Relaxed structures from a DFT study of P at the Σ5 (001) twist grain boundary in fcc Cu

They can include metastable forms and reference structures, such as a clean host or a free molecule. Learned potentials proposed many of the starting structures, and made any amorphous part.

A periodic cell (Cu149P), relaxed in r2SCAN with the first 20 atoms held:
150
Lattice="5.6536 5.6536 0 -5.6536 5.6536 0 -2.8221 -0.5261 27.4167" pbc="T T T"
Cu 0.778 2.521 0.184
Cu -0.217 4.824 0.183
Cu -3.695 6.005 0.18
Cu 1.959 6.004 0.18
Cu -1.391 6.999 0.187
Cu 4.263 6.999 0.187
Cu 0.778 8.175 0.184
Cu -0.217 10.479 0.183
Cu -1.39 2.632 25.441
Cu -3.695 3.625 25.447
Cu -5.87 4.803 25.442
Cu -0.216 4.804 25.442
Cu -4.876 7.107 25.445
Cu 0.778 7.106 25.445
Cu -1.39 8.286 25.441
Cu -3.695 9.279 25.447
Cu -2.543 0.307 25.665
Cu -2.543 5.96 25.665
Cu -5.37 3.142 27.379
Cu 0.284 3.142 27.379
Cu -0.866 3.133 1.921
Cu -4.207 4.243 1.919
Cu 1.446 4.244 1.918
Cu -1.981 5.359 1.922
Cu 3.672 5.36 1.922
Cu -3.092 7.67 1.919
Cu 2.561 7.67 1.92
Cu -0.865 8.786 1.922
Cu 0.292 0.861 1.983
Cu 0.292 6.514 1.984
Cu -1.405 1.442 3.723
Cu 0.865 2.58 3.723
Cu -2.529 3.703 3.735
Cu 3.125 3.702 3.735
Cu -0.268 4.824 3.725
Cu -3.65 5.964 3.723
Cu 2.001 5.963 3.724
Cu -1.404 7.095 3.725
Cu 0.865 8.232 3.724
Cu -0.267 10.477 3.722
Cu 0.305 0.888 5.504
Cu -0.824 3.149 5.516
Cu -4.217 4.284 5.515
Cu 1.437 4.285 5.518
Cu -1.952 5.413 5.52
Cu 3.701 5.411 5.514
Cu 0.305 6.541 5.508
Cu -3.087 7.674 5.516
Cu 2.566 7.674 5.515
Cu -0.822 8.803 5.516
Cu -1.381 1.465 7.301
Cu 0.877 2.6 7.299
Cu -2.51 3.73 7.302
Cu -0.25 4.86 7.313
Cu -3.647 5.992 7.301
Cu 2.012 5.993 7.303
Cu -1.381 7.123 7.306
Cu 0.88 8.254 7.302
Cu -2.509 9.385 7.302
Cu -0.251 10.516 7.308
Cu -3.062 2.047 9.087
Cu -0.809 3.166 9.097
Cu -4.199 4.309 9.091
Cu 1.464 4.304 9.089
Cu -1.953 5.439 9.095
Cu 3.715 5.443 9.103
Cu -5.331 6.581 9.094
Cu 0.325 6.579 9.088
Cu -3.077 7.703 9.082
Cu -0.809 8.837 9.099
Cu -0.227 4.882 10.822
Cu -1.363 1.504 10.925
Cu 0.915 2.621 10.917
Cu -2.521 3.728 10.887
Cu -5.87 4.906 10.864
Cu -3.639 6.047 10.9
Cu 2.04 6.043 10.883
Cu -1.393 7.16 10.87
Cu 0.911 8.267 10.89
Cu -2.509 9.394 10.895
Cu -0.774 3.259 12.617
Cu -4.204 4.384 12.643
Cu -1.917 5.416 12.597
Cu 3.782 5.401 12.615
Cu 0.244 6.56 12.612
Cu -0.729 8.862 12.638
Cu 1.462 4.432 12.661
Cu -3.094 2.016 12.836
Cu -5.35 6.624 12.786
Cu -3.018 7.732 12.787
Cu -5.945 4.77 14.588
Cu -0.359 4.866 14.557
Cu -1.422 2.354 14.73
Cu 2.916 5.834 14.749
Cu -2.732 5.957 14.74
Cu 1.922 3.52 14.793
Cu -3.595 3.576 14.783
Cu 0.842 7.114 14.807
Cu -1.436 8.12 14.768
P -4.86 7.032 14.987
Cu 0.206 3.089 16.537
Cu -1.986 4.218 16.505
Cu 1.334 5.314 16.536
Cu -0.886 6.452 16.522
Cu 0.24 8.753 16.538
Cu -2.011 9.854 16.517
Cu -0.907 0.76 16.556
Cu -3.127 1.928 16.58
Cu -4.293 5.304 16.554
Cu -3.135 7.589 16.603
Cu -1.444 2.521 18.343
Cu -3.705 3.648 18.333
Cu 1.942 3.649 18.336
Cu -0.316 4.771 18.342
Cu -2.569 5.894 18.34
Cu 3.076 5.896 18.338
Cu 0.809 7.037 18.329
Cu -1.443 8.167 18.334
Cu -5.973 4.767 18.354
Cu -4.849 7.035 18.374
Cu -0.882 0.83 20.13
Cu -3.14 1.962 20.119
Cu -5.398 3.085 20.134
Cu 0.259 3.095 20.14
Cu -2.003 4.221 20.131
Cu -4.263 5.345 20.128
Cu 1.39 5.355 20.124
Cu -0.87 6.482 20.125
Cu -3.132 7.613 20.12
Cu -2.005 9.872 20.129
Cu -2.564 0.278 21.905
Cu -1.438 2.536 21.914
Cu -3.685 3.666 21.914
Cu -5.955 4.806 21.912
Cu -0.298 4.808 21.915
Cu -2.562 5.931 21.904
Cu -4.822 7.052 21.912
Cu 0.832 7.053 21.917
Cu -1.438 8.188 21.915
Cu -3.683 9.321 21.914
Cu -5.379 3.116 23.649
Cu 0.275 3.114 23.649
Cu -3.109 1.961 23.713
Cu -1.998 4.27 23.708
Cu -4.223 5.386 23.711
Cu 1.43 5.386 23.711
Cu -6.534 6.498 23.711
Cu -0.882 6.497 23.712
Cu -3.11 7.613 23.714
Cu -1.997 9.924 23.708

A periodic cell (Cu149P), relaxed in r2SCAN with the first 20 atoms held:
150
Lattice="5.6536 5.6536 0 -5.6536 5.6536 0 -2.8221 -0.5261 27.4167" pbc="T T T"
Cu 0.778 2.521 0.184
Cu -0.217 4.824 0.183
Cu -3.695 6.005 0.18
Cu 1.959 6.004 0.18
Cu -1.391 6.999 0.187
Cu 4.263 6.999 0.187
Cu 0.778 8.175 0.184
Cu -0.217 10.479 0.183
Cu -1.39 2.632 25.441
Cu -3.695 3.625 25.447
Cu -5.87 4.803 25.442
Cu -0.216 4.804 25.442
Cu -4.876 7.107 25.445
Cu 0.778 7.106 25.445
Cu -1.39 8.286 25.441
Cu -3.695 9.279 25.447
Cu -2.543 0.307 25.665
Cu -2.543 5.96 25.665
Cu -5.37 3.142 27.379
Cu 0.284 3.142 27.379
Cu -0.874 3.118 1.923
Cu -4.216 4.229 1.921
Cu 1.438 4.229 1.92
Cu -1.99 5.344 1.921
Cu 3.664 5.345 1.922
Cu -3.101 7.654 1.924
Cu 2.552 7.654 1.925
Cu -0.874 8.772 1.923
Cu 0.283 0.846 1.984
Cu 0.282 6.5 1.984
Cu -1.421 1.411 3.727
Cu 0.849 2.549 3.727
Cu -2.547 3.673 3.737
Cu 3.109 3.675 3.737
Cu -0.285 4.797 3.724
Cu -3.669 5.932 3.727
Cu 1.986 5.935 3.728
Cu -1.423 7.067 3.727
Cu 0.846 8.206 3.727
Cu -0.284 10.45 3.729
Cu 0.286 0.844 5.515
Cu -0.85 3.105 5.515
Cu -4.243 4.236 5.526
Cu 1.413 4.241 5.517
Cu -1.981 5.369 5.518
Cu 3.675 5.375 5.526
Cu 0.281 6.503 5.505
Cu -3.112 7.631 5.523
Cu 2.541 7.632 5.523
Cu -0.854 8.763 5.526
Cu -1.41 1.418 7.311
Cu 0.844 2.548 7.311
Cu -2.54 3.673 7.313
Cu -0.283 4.806 7.289
Cu -3.672 5.932 7.312
Cu 1.97 5.937 7.311
Cu -1.414 7.06 7.312
Cu 0.841 8.19 7.312
Cu -2.553 9.333 7.312
Cu -0.284 10.46 7.314
Cu -0.849 3.105 9.116
Cu -4.237 4.243 9.097
Cu 1.415 4.244 9.115
Cu -1.986 5.369 9.116
Cu 3.666 5.367 9.096
Cu -5.378 6.509 9.097
Cu 0.278 6.507 9.119
Cu -3.112 7.632 9.09
Cu 2.541 7.631 9.089
Cu -0.846 8.755 9.097
Cu -5.941 4.807 10.845
P -0.287 4.806 10.844
Cu -1.453 1.396 10.908
Cu 0.877 2.526 10.904
Cu -2.567 3.649 10.905
Cu -3.698 5.971 10.908
Cu 1.997 5.965 10.905
Cu -1.447 7.085 10.908
Cu 0.882 8.216 10.906
Cu -2.526 9.296 10.905
Cu -0.786 3.136 12.629
Cu 1.386 4.305 12.627
Cu -1.962 5.306 12.638
Cu 0.217 6.478 12.632
Cu -4.264 4.328 12.651
Cu 3.688 5.286 12.656
Cu -5.461 6.488 12.655
Cu -0.763 8.781 12.653
Cu -3.11 1.987 12.863
Cu -3.112 7.639 12.863
Cu -5.937 4.82 14.583
Cu -0.286 4.82 14.601
Cu -1.43 2.494 14.791
Cu -3.598 3.671 14.799
Cu 2.043 3.679 14.792
Cu -2.608 5.972 14.795
Cu 3.037 5.98 14.801
Cu -4.782 7.156 14.8
Cu 0.86 7.154 14.787
Cu -1.442 8.146 14.805
Cu -0.841 0.843 16.532
Cu 0.274 3.151 16.538
Cu -1.954 4.265 16.54
Cu -4.264 5.381 16.531
Cu 1.388 5.383 16.537
Cu -0.84 6.497 16.54
Cu 0.275 8.806 16.531
Cu -1.957 9.921 16.533
Cu -3.111 1.998 16.593
Cu -3.112 7.651 16.596
Cu -1.407 2.563 18.334
Cu -3.677 3.701 18.334
Cu 1.978 3.7 18.334
Cu -5.936 4.823 18.34
Cu -0.282 4.823 18.344
Cu -2.544 5.948 18.333
Cu 3.11 5.947 18.332
Cu -4.816 7.085 18.334
Cu 0.84 7.088 18.333
Cu -1.405 8.219 18.333
Cu -0.85 0.868 20.122
Cu -3.111 1.998 20.111
Cu -5.37 3.13 20.131
Cu 0.284 3.128 20.131
Cu -1.977 4.258 20.121
Cu -4.241 5.39 20.122
Cu 1.413 5.39 20.121
Cu -0.85 6.522 20.121
Cu -3.111 7.651 20.111
Cu -1.977 9.912 20.121
Cu -2.546 0.302 21.9
Cu -1.421 2.562 21.909
Cu -3.666 3.694 21.909
Cu -5.936 4.833 21.911
Cu -0.283 4.832 21.911
Cu -2.545 5.956 21.899
Cu -4.804 7.079 21.909
Cu 0.849 7.08 21.908
Cu -1.422 8.215 21.91
Cu -3.666 9.347 21.908
Cu -5.37 3.129 23.647
Cu 0.284 3.128 23.647
Cu -3.1 1.974 23.709
Cu -1.989 4.284 23.709
Cu -4.215 5.4 23.71
Cu 1.439 5.4 23.71
Cu -6.526 6.512 23.708
Cu -0.873 6.512 23.708
Cu -3.101 7.628 23.709
Cu -1.989 9.937 23.708

A periodic cell (Cu149P), relaxed in r2SCAN with the first 20 atoms held:
150
Lattice="5.6536 5.6536 0 -5.6536 5.6536 0 -2.8221 -0.5261 27.4167" pbc="T T T"
Cu 0.778 2.521 0.184
Cu -0.217 4.824 0.183
Cu -3.695 6.005 0.18
Cu 1.959 6.004 0.18
Cu -1.391 6.999 0.187
Cu 4.263 6.999 0.187
Cu 0.778 8.175 0.184
Cu -0.217 10.479 0.183
Cu -1.39 2.632 25.441
Cu -3.695 3.625 25.447
Cu -5.87 4.803 25.442
Cu -0.216 4.804 25.442
Cu -4.876 7.107 25.445
Cu 0.778 7.106 25.445
Cu -1.39 8.286 25.441
Cu -3.695 9.279 25.447
Cu -2.543 0.307 25.665
Cu -2.543 5.96 25.665
Cu -5.37 3.142 27.379
Cu 0.284 3.142 27.379
Cu -0.875 3.117 1.92
Cu -4.218 4.229 1.918
Cu 1.437 4.228 1.917
Cu -1.991 5.344 1.919
Cu 3.664 5.344 1.919
Cu -3.102 7.654 1.92
Cu 2.551 7.654 1.92
Cu -0.875 8.771 1.92
Cu 0.282 0.845 1.983
Cu 0.283 6.499 1.981
Cu -1.424 1.412 3.722
Cu 0.846 2.55 3.721
Cu -2.548 3.673 3.731
Cu 3.106 3.671 3.732
Cu -0.286 4.795 3.719
Cu -3.669 5.933 3.722
Cu 1.984 5.933 3.722
Cu -1.424 7.064 3.721
Cu 0.845 8.202 3.722
Cu -0.286 10.448 3.72
Cu 0.278 0.844 5.501
Cu -0.851 3.107 5.513
Cu -4.246 4.239 5.512
Cu 1.408 4.24 5.514
Cu -1.98 5.366 5.513
Cu 3.673 5.366 5.512
Cu 0.277 6.497 5.503
Cu -3.115 7.629 5.513
Cu 2.539 7.63 5.513
Cu -0.852 8.759 5.512
Cu -1.416 1.406 7.295
Cu 0.842 2.54 7.296
Cu -2.55 3.671 7.298
Cu -0.287 4.803 7.312
Cu -3.683 5.931 7.295
Cu 1.972 5.935 7.295
Cu -1.418 7.061 7.296
Cu 0.839 8.196 7.296
Cu -2.547 9.327 7.298
Cu -0.286 10.456 7.305
Cu -0.857 3.093 9.085
Cu -4.244 4.231 9.092
Cu 1.418 4.235 9.085
Cu -1.997 5.37 9.085
Cu 3.663 5.373 9.09
Cu -5.372 6.501 9.091
Cu 0.279 6.51 9.086
Cu -3.115 7.627 9.077
Cu 2.537 7.628 9.076
Cu -0.859 8.754 9.091
Cu -5.946 4.803 10.835
Cu -0.292 4.802 10.807
Cu -1.447 1.418 10.895
Cu 0.867 2.525 10.884
Cu -2.566 3.645 10.885
Cu -3.672 5.956 10.898
Cu 1.985 5.958 10.889
Cu -1.446 7.076 10.891
Cu 0.865 8.181 10.896
Cu -2.562 9.301 10.894
Cu -0.794 3.124 12.606
Cu -4.268 4.313 12.634
Cu 1.377 4.294 12.608
Cu -1.967 5.299 12.62
Cu 3.677 5.284 12.645
Cu -5.46 6.483 12.641
Cu 0.213 6.472 12.621
Cu -0.774 8.776 12.637
Cu -3.115 1.983 12.858
Cu -3.114 7.636 12.859
Cu -5.936 4.822 14.578
P -0.277 4.829 14.561
Cu -1.412 2.541 14.804
Cu -3.647 3.65 14.804
Cu 2.026 3.703 14.794
Cu -2.579 5.964 14.801
Cu 3.095 6.023 14.804
Cu -4.752 7.117 14.799
Cu 0.851 7.136 14.796
Cu -1.468 8.196 14.807
Cu -0.824 0.857 16.541
Cu 0.281 3.152 16.55
Cu -4.259 5.376 16.539
Cu 1.402 5.392 16.548
Cu 0.266 8.807 16.541
Cu -1.957 9.941 16.541
Cu -3.108 2.006 16.6
Cu -1.965 4.273 16.555
Cu -0.838 6.511 16.553
Cu -3.109 7.657 16.599
Cu -2.541 0.301 18.341
Cu -1.404 2.573 18.342
Cu -3.675 3.706 18.345
Cu 1.978 3.706 18.342
Cu -2.541 5.954 18.343
Cu -4.812 7.091 18.343
Cu 0.843 7.09 18.343
Cu -1.403 8.225 18.342
Cu -5.933 4.83 18.353
Cu -0.28 4.831 18.37
Cu -0.851 0.873 20.129
Cu -3.109 2.003 20.12
Cu -5.365 3.133 20.139
Cu 0.286 3.13 20.143
Cu -1.979 4.262 20.135
Cu -4.239 5.397 20.13
Cu 1.418 5.395 20.134
Cu -0.849 6.53 20.134
Cu -3.109 7.656 20.121
Cu -1.975 9.913 20.129
Cu -2.543 0.305 21.907
Cu -1.422 2.565 21.916
Cu -3.666 3.698 21.918
Cu -5.936 4.835 21.915
Cu -0.282 4.835 21.915
Cu -2.544 5.96 21.906
Cu -4.804 7.082 21.917
Cu 0.852 7.083 21.915
Cu -1.42 8.22 21.917
Cu -3.664 9.349 21.916
Cu 0.285 3.131 23.65
Cu -3.1 1.975 23.712
Cu -5.37 3.13 23.65
Cu -1.988 4.287 23.712
Cu -4.215 5.401 23.714
Cu 1.439 5.401 23.713
Cu -6.525 6.513 23.711
Cu -0.871 6.513 23.71
Cu -3.1 7.629 23.712
Cu -1.989 9.94 23.712

A periodic cell (Cu150P), relaxed in r2SCAN with the first 20 atoms held:
151
Lattice="5.6536 5.6536 0 -5.6536 5.6536 0 -2.8221 -0.5261 27.4167" pbc="T T T"
Cu 0.778 2.521 0.184
Cu -0.217 4.824 0.183
Cu -3.695 6.005 0.18
Cu 1.959 6.004 0.18
Cu -1.391 6.999 0.187
Cu 4.263 6.999 0.187
Cu 0.778 8.175 0.184
Cu -0.217 10.479 0.183
Cu -1.39 2.632 25.441
Cu -3.695 3.625 25.447
Cu -5.87 4.803 25.442
Cu -0.216 4.804 25.442
Cu -4.876 7.107 25.445
Cu 0.778 7.106 25.445
Cu -1.39 8.286 25.441
Cu -3.695 9.279 25.447
Cu -2.543 0.307 25.665
Cu -2.543 5.96 25.665
Cu -5.37 3.142 27.379
Cu 0.284 3.142 27.379
Cu -0.895 3.097 1.913
Cu -4.235 4.208 1.912
Cu 1.417 4.209 1.914
Cu -2.009 5.321 1.907
Cu 3.643 5.323 1.908
Cu -3.121 7.635 1.915
Cu 2.531 7.634 1.917
Cu -0.894 8.751 1.913
Cu 0.262 0.824 1.975
Cu 0.263 6.477 1.977
Cu -1.464 1.369 3.707
Cu 0.807 2.51 3.706
Cu -2.585 3.633 3.718
Cu 3.069 3.633 3.719
Cu -0.324 4.756 3.71
Cu -3.706 5.892 3.706
Cu 1.946 5.893 3.713
Cu -1.461 7.023 3.706
Cu 0.808 8.163 3.711
Cu -0.323 10.409 3.705
Cu 0.223 0.786 5.477
Cu -0.911 3.044 5.491
Cu -4.301 4.18 5.492
Cu 1.354 4.177 5.493
Cu -2.039 5.309 5.495
Cu 3.62 5.305 5.495
Cu 0.22 6.441 5.491
Cu -3.17 7.569 5.49
Cu 2.484 7.572 5.5
Cu -0.91 8.699 5.493
Cu -1.476 1.329 7.273
Cu 0.771 2.457 7.269
Cu -2.628 3.602 7.28
Cu -0.366 4.716 7.272
Cu 1.907 5.848 7.26
Cu -3.767 5.856 7.269
Cu -1.504 6.984 7.276
Cu 0.763 8.129 7.279
Cu -2.623 9.237 7.279
Cu -0.359 10.381 7.276
Cu 0.193 6.386 9.009
Cu 2.462 7.527 9.017
Cu -0.931 3.014 9.051
Cu 1.327 4.131 9.053
Cu -4.352 4.165 9.088
Cu -2.107 5.283 9.062
Cu 3.587 5.264 9.053
Cu -5.464 6.396 9.091
Cu -3.239 7.509 9.075
Cu -0.958 8.667 9.059
Cu 0.762 7.999 10.739
Cu -1.552 1.311 10.815
Cu -2.655 3.562 10.806
Cu -0.379 4.746 10.778
Cu -1.547 6.955 10.809
Cu -2.693 9.175 10.839
Cu 0.714 2.414 10.895
Cu 1.925 5.802 10.851
Cu -0.434 10.355 10.898
Cu -3.837 5.828 11.002
Cu -0.922 8.547 12.543
Cu -1.01 3.156 12.561
Cu -4.363 3.699 12.574
Cu 1.156 4.165 12.616
Cu -1.946 5.334 12.634
Cu 0.257 6.427 12.606
Cu -3.006 1.681 12.809
Cu 3.433 4.908 12.781
Cu -3.175 7.723 12.841
Cu -0.409 0.881 12.879
P -4.057 5.672 13.464
Cu -0.194 4.885 14.618
Cu -5.907 4.817 14.679
Cu 0.942 7.255 14.745
Cu -1.346 2.605 14.832
Cu -3.488 3.781 14.816
Cu 2.145 3.836 14.782
Cu -1.358 8.29 14.85
Cu -2.378 6.11 14.915
Cu 3.198 6.087 14.85
Cu -4.729 7.329 14.852
Cu 1.479 5.486 16.545
Cu -0.754 0.943 16.594
Cu -3.047 2.093 16.606
Cu 0.364 3.262 16.579
Cu -1.863 4.345 16.594
Cu -4.174 5.474 16.588
Cu -0.721 6.599 16.588
Cu -3.036 7.769 16.636
Cu 0.363 8.876 16.575
Cu -1.88 10.016 16.593
Cu -2.482 0.377 18.363
Cu -1.342 2.638 18.37
Cu -3.61 3.771 18.366
Cu 2.045 3.788 18.374
Cu -5.865 4.896 18.375
Cu -0.204 4.903 18.383
Cu -2.47 6.028 18.357
Cu -4.745 7.166 18.367
Cu 0.916 7.159 18.379
Cu -1.336 8.294 18.374
Cu -0.797 0.924 20.147
Cu -3.056 2.058 20.144
Cu -1.927 4.318 20.143
Cu -4.186 5.449 20.145
Cu -0.8 6.581 20.149
Cu -3.06 7.709 20.137
Cu -1.923 9.972 20.146
Cu -5.316 3.188 20.16
Cu 0.336 3.184 20.156
Cu 1.468 5.45 20.157
Cu -2.508 0.342 21.919
Cu -1.385 2.603 21.927
Cu -3.63 3.735 21.929
Cu -5.899 4.872 21.93
Cu -0.248 4.87 21.927
Cu -2.51 5.995 21.917
Cu -4.77 7.118 21.927
Cu 0.886 7.12 21.927
Cu -1.388 8.258 21.926
Cu -3.631 9.387 21.927
Cu -3.082 1.994 23.717
Cu -5.351 3.15 23.657
Cu 0.303 3.15 23.656
Cu -1.971 4.306 23.72
Cu -4.195 5.42 23.724
Cu 1.458 5.42 23.722
Cu -6.508 6.532 23.716
Cu -0.854 6.532 23.712
Cu -3.082 7.647 23.716
Cu -1.971 9.96 23.72

A periodic cell (Cu149P), relaxed in r2SCAN with the first 20 atoms held:
150
Lattice="5.6536 5.6536 0 -5.6536 5.6536 0 -2.8221 -0.5261 27.4167" pbc="T T T"
Cu 0.778 2.521 0.184
Cu -0.217 4.824 0.183
Cu -3.695 6.005 0.18
Cu 1.959 6.004 0.18
Cu -1.391 6.999 0.187
Cu 4.263 6.999 0.187
Cu 0.778 8.175 0.184
Cu -0.217 10.479 0.183
Cu -1.39 2.632 25.441
Cu -3.695 3.625 25.447
Cu -5.87 4.803 25.442
Cu -0.216 4.804 25.442
Cu -4.876 7.107 25.445
Cu 0.778 7.106 25.445
Cu -1.39 8.286 25.441
Cu -3.695 9.279 25.447
Cu -2.543 0.307 25.665
Cu -2.543 5.96 25.665
Cu -5.37 3.142 27.379
Cu 0.284 3.142 27.379
Cu -0.861 3.127 1.923
Cu -4.201 4.238 1.917
Cu 1.451 4.238 1.918
Cu -1.975 5.354 1.922
Cu 3.679 5.354 1.922
Cu -3.087 7.665 1.921
Cu 2.566 7.665 1.921
Cu -0.859 8.781 1.924
Cu 0.297 0.856 1.983
Cu 0.298 6.509 1.985
Cu -1.394 1.432 3.725
Cu 0.875 2.569 3.725
Cu -2.517 3.693 3.736
Cu 3.135 3.693 3.737
Cu -0.256 4.814 3.725
Cu -3.64 5.953 3.724
Cu 2.014 5.953 3.725
Cu -1.395 7.086 3.727
Cu 0.876 8.223 3.724
Cu -0.256 10.47 3.725
Cu 0.322 0.875 5.512
Cu -0.808 3.136 5.521
Cu -4.201 4.269 5.519
Cu 1.452 4.272 5.52
Cu -1.936 5.399 5.52
Cu 3.717 5.398 5.52
Cu 0.322 6.527 5.507
Cu -3.071 7.66 5.521
Cu 2.582 7.658 5.518
Cu -0.806 8.789 5.518
Cu -1.364 1.447 7.305
Cu 0.9 2.587 7.303
Cu -2.491 3.711 7.303
Cu -0.232 4.848 7.316
Cu -3.619 5.972 7.304
Cu 2.027 5.972 7.309
Cu -1.355 7.105 7.308
Cu 0.903 8.23 7.308
Cu -2.488 9.368 7.304
Cu -0.229 10.493 7.312
Cu -3.043 2.026 9.097
Cu -0.79 3.152 9.096
Cu -4.164 4.28 9.097
Cu 1.486 4.287 9.1
Cu -1.92 5.414 9.105
Cu 3.733 5.417 9.103
Cu -5.303 6.556 9.066
Cu 0.346 6.553 9.109
Cu -3.037 7.684 9.083
Cu -0.78 8.806 9.105
Cu -5.858 4.845 10.838
Cu -1.363 1.504 10.904
Cu 0.97 2.616 10.885
Cu -2.489 3.698 10.935
Cu -0.198 4.835 10.858
Cu -3.571 6.005 10.886
Cu 2.067 6.03 10.901
Cu -1.368 7.121 10.901
Cu 0.932 8.252 10.916
Cu -2.47 9.372 10.922
P -5.303 6.568 12.45
Cu 3.861 5.444 12.646
Cu 0.27 6.52 12.631
Cu -0.621 3.132 12.713
Cu -4.227 4.448 12.698
Cu 1.551 4.451 12.689
Cu -1.845 5.307 12.656
Cu -0.734 8.799 12.673
Cu -3.142 2.072 12.882
Cu -3.046 7.659 12.854
Cu -6.012 4.742 14.649
Cu -0.296 4.812 14.604
Cu -4.91 7.075 14.648
Cu -1.542 2.496 14.821
Cu -3.699 3.636 14.842
Cu 1.966 3.594 14.826
Cu -2.664 5.924 14.791
Cu 2.936 5.914 14.772
Cu 0.807 7.133 14.825
Cu -1.494 8.11 14.802
Cu -0.905 0.808 16.516
Cu 0.212 3.084 16.513
Cu -2.012 4.243 16.548
Cu -4.331 5.363 16.533
Cu -0.896 6.467 16.545
Cu -2.025 9.886 16.538
Cu -3.167 1.948 16.612
Cu 1.326 5.338 16.552
Cu -3.191 7.591 16.57
Cu 0.211 8.77 16.566
Cu -1.452 2.532 18.335
Cu -3.724 3.675 18.336
Cu 1.925 3.661 18.328
Cu -5.988 4.799 18.348
Cu -0.331 4.784 18.344
Cu -2.593 5.922 18.338
Cu 3.065 5.912 18.341
Cu -4.867 7.055 18.338
Cu 0.789 7.053 18.345
Cu -1.468 8.187 18.331
Cu -0.887 0.846 20.126
Cu -3.147 1.975 20.114
Cu -5.411 3.105 20.129
Cu 0.247 3.105 20.134
Cu -2.016 4.234 20.125
Cu -4.278 5.367 20.123
Cu 1.375 5.363 20.122
Cu -0.889 6.497 20.122
Cu -3.15 7.629 20.117
Cu -2.017 9.885 20.125
Cu -2.571 0.287 21.9
Cu -1.447 2.546 21.912
Cu -3.694 3.677 21.908
Cu -5.962 4.816 21.911
Cu -0.309 4.817 21.911
Cu -2.572 5.94 21.901
Cu -4.83 7.063 21.913
Cu 0.823 7.064 21.909
Cu -1.446 8.198 21.912
Cu -3.692 9.331 21.913
Cu -5.383 3.12 23.648
Cu 0.27 3.121 23.648
Cu -3.114 1.966 23.71
Cu -2.003 4.275 23.707
Cu -4.229 5.391 23.709
Cu 1.425 5.392 23.709
Cu -6.54 6.503 23.711
Cu -0.885 6.502 23.711
Cu -3.113 7.618 23.713
Cu -2.001 9.929 23.708
